Relaxed crystal structures

Sr2HgGe (Fm-3m), relaxed in r2SCAN:
{"group": "Fm-3m", "cell": {"a": 7.805}, "sites": [["Ge", "4a", 0, 0, 0], ["Hg", "4b", 0.5, 0.5, 0.5], ["Sr", "8c", 0.25, 0.25, 0.25]]}

GeSb2Te (R3m), relaxed in r2SCAN:
{"group": "R3m", "cell": {"a": 4.174, "c": 25.288}, "sites": [["Sb", "3a", 0, 0, 0], ["Ge", "3a", 0, 0, 0.4803], ["Te", "3a", 0, 0, 0.2024], ["Sb", "3a", 0, 0, 0.7294]]}

GeSb2Te (R-3m), relaxed in r2SCAN:
{"group": "R-3m", "cell": {"a": 4.19, "c": 49.612}, "sites": [["Sb", "6c", 0, 0, 0.694], ["Sb", "6c", 0, 0, 0.0591], ["Ge", "6c", 0, 0, 0.435], ["Te", "6c", 0, 0, 0.7964]]}

GeSiTe2 (R3m), relaxed in r2SCAN:
{"group": "R3m", "cell": {"a": 4.124, "c": 21.834}, "sites": [["Si", "3a", 0, 0, 0], ["Ge", "3a", 0, 0, 0.5047], ["Te", "3a", 0, 0, 0.239], ["Te", "3a", 0, 0, 0.73]]}

SnGeTe2 (R-3m), relaxed in r2SCAN:
{"group": "R-3m", "cell": {"a": 4.212, "c": 49.734}, "sites": [["Ge", "6c", 0, 0, 0.6849], ["Te", "6c", 0, 0, 0.0466], ["Sn", "6c", 0, 0, 0.4322], ["Te", "6c", 0, 0, 0.7982]]}

SnGeTe2 (P21/m), relaxed in r2SCAN:
{"group": "P2_1/m", "cell": {"a": 12.388, "b": 4.332, "c": 4.523, "beta": 90.42}, "sites": [["Ge", "2e", 0.1235, 0.25, 0.1689], ["Sn", "2e", 0.6266, 0.25, 0.2375], ["Te", "2e", 0.3685, 0.25, 0.2469], ["Te", "2e", 0.8815, 0.25, 0.2363]]}

SnGeTe2 (P63mc), relaxed in r2SCAN:
{"group": "P6_3mc", "cell": {"a": 4.166, "c": 17.403}, "sites": [["Te", "2b", "1/3", "2/3", 0], ["Sn", "2a", 0, 0, 0.0947], ["Ge", "2b", "1/3", "2/3", 0.7121], ["Te", "2b", "1/3", "2/3", 0.2929]]}
